Relaxed structures: Fm-3m ScN(100) on C2/c Nb2O5(111)

5 cells of ScN(100) on 1 of Nb2O5(111), with [031] along [1-10]; the film is strained by +4.4% and −4.9% in the plane and +0.2% along its normal. The learned potential PET-MAD placed the film on the substrate, for up to three pairs of terminations. DFT then relaxed up to 6 Å on each side of the interface, with the rest of the substrate held and the rest of the film rigid, and the same atoms of each slab alone.

The interface (50 N, 24 Nb, 60 O and 50 Sc atoms), relaxed in r2SCAN+rVV10:
184
Lattice="6.8332 0 0 -0.3883 7.3682 0 0 0 56" pbc="T T F"
O -0.254 6.371 7.458
O 2.692 7.025 7.6
O 6.514 2.395 7.902
O 1.671 4.183 8.032
O 4.66 4.442 8.209
Nb -0.199 4.576 8.268
Nb 6.727 0.646 8.449
O 3.405 2.09 8.892
Nb 3.293 0.105 9.238
Nb 3.178 3.858 9.194
O 5.26 0.157 9.404
O 1.313 0.682 9.639
O -0.064 5.028 9.959
O 2.535 5.734 10.143
O 1.753 3.264 10.796
O 4.32 3.903 10.931
O 3.353 1.001 11.422
Nb 1.397 1.613 11.713
O 6.299 1.596 11.66
Nb 1.265 5.206 11.709
O 0.848 6.925 12.02
O 4.806 6.37 12.231
Nb 4.864 0.742 12.594
O -0.214 4.363 12.6
Nb 4.718 4.37 12.629
O 2.693 5.004 12.965
O 1.722 2.103 13.392
O 4.289 2.685 13.519
O 3.504 0.209 14.14
O 6.071 0.791 14.267
O 4.711 5.258 14.694
O 0.795 5.88 14.986
Nb 2.707 5.877 14.995
Nb 2.931 2.139 15.052
O 2.591 3.87 15.419
O 6.547 3.267 15.545
Nb 6.207 4.998 15.913
O 1.51 1.257 15.979
Nb 6.431 1.26 15.97
O 4.427 1.879 16.27
O 3.067 6.347 16.697
O 5.634 6.928 16.825
O 4.849 4.453 17.445
O 0.583 5.034 17.573
O 6.445 2.133 18
O 2.529 2.755 18.291
Nb 4.441 2.752 18.3
Nb 4.277 6.382 18.357
O 4.325 0.746 18.725
O 1.448 0.142 18.851
Nb 1.108 1.874 19.218
Nb 0.943 5.504 19.275
O 2.856 5.501 19.284
O 5.773 6.123 19.576
O 4.801 3.222 20.003
O 0.535 3.803 20.13
O 6.583 1.328 20.751
O 2.317 1.909 20.878
O 0.957 6.376 21.305
Nb 5.989 3.262 21.625
O 3.864 6.974 21.608
Nb 5.784 6.994 21.613
O 5.644 4.978 22.045
O 2.814 4.425 22.282
O 4.612 2.332 22.579
Nb 2.713 2.408 22.578
Nb 2.441 6.177 22.605
O 0.631 3.048 22.878
O 6.478 0.026 23.332
O 2.166 0.71 23.377
O 1.085 5.609 24.127
O 3.661 6.623 24.273
O 2.656 3.047 24.534
Nb 0.411 3.818 24.792
Nb 0.922 0.145 24.971
O 0.362 1.832 25.17
O 5.492 3.927 25.164
Nb 4.03 7.114 25.998
O 6.005 6.747 26.135
O 2.413 0.201 26.21
O 4.652 1.704 26.225
Nb 3.515 3.346 26.164
O 1.352 3.935 26.399
O 3.687 5.209 26.479
N 3.106 2.919 28.125
N 4.141 7.24 28.32
Sc 2.383 0.592 28.377
Sc 5.217 2.043 28.388
Sc 0.903 3.632 28.396
Sc 6.292 6.45 28.379
N 0.395 1.391 28.515
N 5.711 4.299 28.523
Sc 3.571 5.145 28.555
N 1.49 5.851 28.603
N 5.099 2.083 30.634
N 2.478 0.675 30.656
Sc 0.386 1.369 30.654
Sc 3.03 2.835 30.71
N 0.969 3.576 30.683
Sc 5.688 4.312 30.663
N 3.593 5.045 30.698
Sc 1.487 5.795 30.698
N 6.225 6.531 30.674
Sc 4.164 7.297 30.679
Sc 2.457 0.632 32.918
N 0.369 1.375 32.927
Sc 5.126 2.111 32.919
N 3.035 2.848 32.896
Sc 0.934 3.582 32.913
N 5.687 4.309 32.925
Sc 3.597 5.061 32.92
N 1.504 5.809 32.937
Sc 6.247 6.535 32.909
N 4.157 7.269 32.904
N 2.461 0.638 35.154
Sc 0.372 1.375 35.154
N 5.116 2.112 35.154
Sc 3.027 2.849 35.154
N 0.939 3.585 35.154
Sc 5.683 4.322 35.154
N 3.594 5.059 35.154
Sc 1.505 5.796 35.154
N 6.25 6.533 35.154
Sc 4.161 7.269 35.154
Sc 2.461 0.638 37.411
N 0.372 1.375 37.411
Sc 5.116 2.112 37.411
N 3.027 2.849 37.411
Sc 0.939 3.585 37.411
N 5.683 4.322 37.411
Sc 3.594 5.059 37.411
N 1.505 5.796 37.411
Sc 6.25 6.533 37.411
N 4.161 7.269 37.411
N 2.461 0.638 39.668
Sc 0.372 1.375 39.668
N 5.116 2.112 39.668
Sc 3.027 2.849 39.668
N 0.939 3.585 39.668
Sc 5.683 4.322 39.668
N 3.594 5.059 39.668
Sc 1.505 5.796 39.668
N 6.25 6.533 39.668
Sc 4.161 7.269 39.668
Sc 2.461 0.638 41.925
N 0.372 1.375 41.925
Sc 5.116 2.112 41.925
N 3.027 2.849 41.925
Sc 0.939 3.585 41.925
N 5.683 4.322 41.925
Sc 3.594 5.059 41.925
N 1.505 5.796 41.925
Sc 6.25 6.533 41.925
N 4.161 7.269 41.925
N 2.461 0.638 44.181
Sc 0.372 1.375 44.181
N 5.116 2.112 44.181
Sc 3.027 2.849 44.181
N 0.939 3.585 44.181
Sc 5.683 4.322 44.181
N 3.594 5.059 44.181
Sc 1.505 5.796 44.181
N 6.25 6.533 44.181
Sc 4.161 7.269 44.181
Sc 2.463 0.639 46.399
N 0.371 1.373 46.415
Sc 5.119 2.113 46.399
N 3.027 2.847 46.415
Sc 0.942 3.587 46.399
N 5.682 4.321 46.415
Sc 3.597 5.06 46.399
N 1.505 5.794 46.415
Sc 6.253 6.534 46.399
N 4.16 7.268 46.415
N 2.461 0.636 48.599
Sc 0.373 1.373 48.57
N 5.116 2.11 48.599
Sc 3.028 2.847 48.57
N 0.939 3.583 48.599
Sc 5.684 4.321 48.57
N 3.594 5.057 48.599
Sc 1.506 5.794 48.57
N 6.25 6.531 48.599
Sc 4.162 7.268 48.57

The strained slab of Fm-3m ScN(100) alone (50 N and 50 Sc atoms), relaxed in r2SCAN+rVV10:
100
Lattice="6.8332 0 0 -0.3883 7.3682 0 0 0 33.6" pbc="T T F"
Sc 2.449 0.656 6.738
N 0.36 1.394 6.731
Sc 5.105 2.13 6.738
N 3.016 2.868 6.731
Sc 0.927 3.603 6.738
N 5.672 4.341 6.731
Sc 3.583 5.077 6.738
N 1.494 5.815 6.731
Sc 6.239 6.551 6.738
N 4.15 7.288 6.731
N 2.449 0.657 8.911
Sc 0.36 1.393 8.918
N 5.105 2.13 8.911
Sc 3.016 2.866 8.918
N 0.927 3.604 8.911
Sc 5.672 4.34 8.918
N 3.583 5.078 8.911
Sc 1.494 5.814 8.918
N 6.239 6.551 8.911
Sc 4.15 7.287 8.918
Sc 2.449 0.656 11.161
N 0.361 1.394 11.16
Sc 5.105 2.129 11.161
N 3.016 2.867 11.16
Sc 0.927 3.603 11.161
N 5.672 4.341 11.16
Sc 3.583 5.077 11.161
N 1.494 5.815 11.16
Sc 6.238 6.55 11.161
N 4.15 7.288 11.16
N 2.449 0.656 13.395
Sc 0.361 1.393 13.395
N 5.105 2.13 13.395
Sc 3.016 2.867 13.395
N 0.927 3.604 13.395
Sc 5.672 4.34 13.395
N 3.583 5.077 13.395
Sc 1.494 5.814 13.395
N 6.239 6.551 13.395
Sc 4.15 7.288 13.395
Sc 2.449 0.656 15.652
N 0.361 1.393 15.652
Sc 5.105 2.13 15.652
N 3.016 2.867 15.652
Sc 0.927 3.604 15.652
N 5.672 4.34 15.652
Sc 3.583 5.077 15.652
N 1.494 5.814 15.652
Sc 6.239 6.551 15.652
N 4.15 7.288 15.652
N 2.449 0.656 17.909
Sc 0.361 1.393 17.909
N 5.105 2.13 17.909
Sc 3.016 2.867 17.909
N 0.927 3.604 17.909
Sc 5.672 4.34 17.909
N 3.583 5.077 17.909
Sc 1.494 5.814 17.909
N 6.239 6.551 17.909
Sc 4.15 7.288 17.909
Sc 2.449 0.656 20.165
N 0.361 1.393 20.165
Sc 5.105 2.13 20.165
N 3.016 2.867 20.165
Sc 0.927 3.604 20.165
N 5.672 4.34 20.165
Sc 3.583 5.077 20.165
N 1.494 5.814 20.165
Sc 6.239 6.551 20.165
N 4.15 7.288 20.165
N 2.449 0.656 22.422
Sc 0.361 1.393 22.422
N 5.105 2.13 22.422
Sc 3.016 2.867 22.422
N 0.927 3.604 22.422
Sc 5.672 4.34 22.422
N 3.583 5.077 22.422
Sc 1.494 5.814 22.422
N 6.239 6.551 22.422
Sc 4.15 7.288 22.422
Sc 2.452 0.658 24.64
Sc 5.108 2.131 24.64
Sc 0.93 3.605 24.64
Sc 3.586 5.079 24.64
Sc 6.242 6.552 24.64
N 0.36 1.392 24.656
N 3.016 2.865 24.656
N 5.671 4.339 24.656
N 1.494 5.813 24.656
N 4.149 7.287 24.656
N 2.45 0.654 26.84
Sc 0.362 1.392 26.811
N 5.105 2.128 26.84
Sc 3.017 2.865 26.811
N 0.928 3.602 26.84
Sc 5.673 4.339 26.811
N 3.583 5.075 26.84
Sc 1.495 5.813 26.811
N 6.239 6.549 26.84
Sc 4.151 7.286 26.811
